Relaxed structures: P42/mnm RuO2(100) on Pm-3m PrHg(110)

3 cells of RuO2(100) on 2 of PrHg(110), with [01-1] along [1-10]; the film is strained by +0.4% and −1.2% in the plane and +0.7% along its normal. The learned potential PET-MAD placed the film on the substrate, for up to three pairs of terminations. DFT then relaxed up to 6 Å on each side of the interface, with the rest of the substrate held and the rest of the film rigid, and the same atoms of each slab alone.

The interface (10 Hg, 36 O, 10 Pr and 18 Ru atoms), relaxed in r2SCAN+rVV10:
74
Lattice="0 5.4096 0 -7.6502 0 0 0 0 40.32" pbc="T T F"
Pr -3.828 5.393 7.005
Pr -0.003 5.393 7.005
Hg -5.741 2.689 7.194
Hg -1.915 2.689 7.194
Hg -5.73 0.001 9.68
Hg -1.905 0.001 9.68
Pr -7.648 2.701 9.92
Pr -3.823 2.701 9.92
Pr -3.825 0 12.635
Pr 0 0 12.635
Hg -5.738 2.705 12.635
Hg -1.913 2.705 12.635
Hg -1.946 0.071 15.282
Pr -3.987 2.821 15.306
Pr -0.058 2.817 15.348
Hg -5.996 0.15 15.719
Hg -2.123 2.619 17.762
Hg -5.745 2.96 17.9
Pr -3.845 5.406 18.326
Pr -7.495 0.492 18.955
O -1.811 4.714 19.083
O -5.399 0.672 19.892
O -0.581 2.424 19.904
Ru -6.296 2.363 20.776
Ru -1.346 4.03 20.852
Ru -3.639 0.54 21.07
O -4.482 2.21 21.582
O -7.116 3.96 21.596
O -1.901 0.323 21.742
O -7.024 1.231 22.203
O -4.542 4.762 22.213
O -1.905 2.998 22.337
Ru -6.294 4.998 23.043
Ru -1.114 1.422 23.134
Ru -3.714 3.187 23.091
O -5.514 3.372 23.925
O -2.934 1.579 23.967
O -0.377 5.188 23.961
O -5.489 0.658 24.456
O -0.377 2.49 24.516
O -2.949 4.279 24.488
Ru -3.723 0.469 25.342
Ru -6.26 2.278 25.347
Ru -1.164 4.09 25.355
O -1.942 0.282 26.211
O -4.492 2.086 26.211
O -7.042 3.889 26.211
O -7.044 1.184 26.718
O -1.944 2.987 26.718
O -4.494 4.791 26.718
Ru -1.159 1.38 27.59
Ru -3.709 3.183 27.59
Ru -6.259 4.987 27.59
O -2.932 1.58 28.449
O -5.482 3.383 28.449
O -0.382 5.186 28.449
O -5.483 0.68 28.982
O -0.383 2.483 28.982
O -2.933 4.286 28.982
Ru -3.707 0.487 29.847
Ru -6.257 2.29 29.847
Ru -1.157 4.093 29.847
O -1.932 0.293 30.708
O -4.482 2.096 30.708
O -7.032 3.899 30.708
O -7.016 1.212 31.26
O -1.916 3.015 31.26
O -4.466 4.818 31.26
Ru -1.203 1.323 32.103
Ru -3.753 3.126 32.103
Ru -6.303 4.929 32.103
O -2.815 1.751 33.018
O -5.365 3.554 33.018
O -0.265 5.357 33.018

The strained slab of P42/mnm RuO2(100) alone (36 O and 18 Ru atoms), relaxed in r2SCAN+rVV10:
54
Lattice="0 5.4096 0 -7.6502 0 0 0 0 26.88" pbc="T T F"
O -5.436 0.954 6.88
O -0.336 2.757 6.88
O -2.886 4.56 6.88
Ru -3.838 0.51 7.813
Ru -6.388 2.313 7.813
Ru -1.288 4.117 7.813
O -2 0.404 8.653
O -4.55 2.207 8.653
O -7.1 4.01 8.653
O -7.117 1.283 9.21
O -2.017 3.086 9.21
O -4.567 4.889 9.21
Ru -1.242 1.476 10.063
Ru -3.792 3.279 10.063
Ru -6.342 5.082 10.063
O -3.022 1.663 10.927
O -5.572 3.466 10.927
O -0.472 5.27 10.927
O -5.574 0.756 11.459
O -0.474 2.559 11.459
O -3.024 4.363 11.459
Ru -3.802 0.558 12.322
Ru -6.352 2.361 12.322
Ru -1.252 4.165 12.322
O -2.028 0.365 13.184
O -4.578 2.168 13.184
O -7.128 3.971 13.184
O -7.131 1.267 13.691
O -2.03 3.07 13.691
O -4.58 4.873 13.691
Ru -1.246 1.463 14.563
Ru -3.796 3.266 14.563
Ru -6.346 5.069 14.563
O -3.018 1.662 15.423
O -5.568 3.466 15.423
O -0.468 5.269 15.423
O -5.569 0.763 15.955
O -0.469 2.566 15.955
O -3.019 4.369 15.955
Ru -3.793 0.57 16.82
Ru -6.343 2.373 16.82
Ru -1.243 4.176 16.82
O -2.019 0.375 17.681
O -4.569 2.179 17.681
O -7.119 3.982 17.681
O -7.103 1.295 18.233
O -2.003 3.098 18.233
O -4.553 4.901 18.233
Ru -1.289 1.406 19.076
Ru -3.839 3.209 19.076
Ru -6.389 5.012 19.076
O -0.351 0.03 19.991
O -2.902 1.833 19.991
O -5.452 3.636 19.991
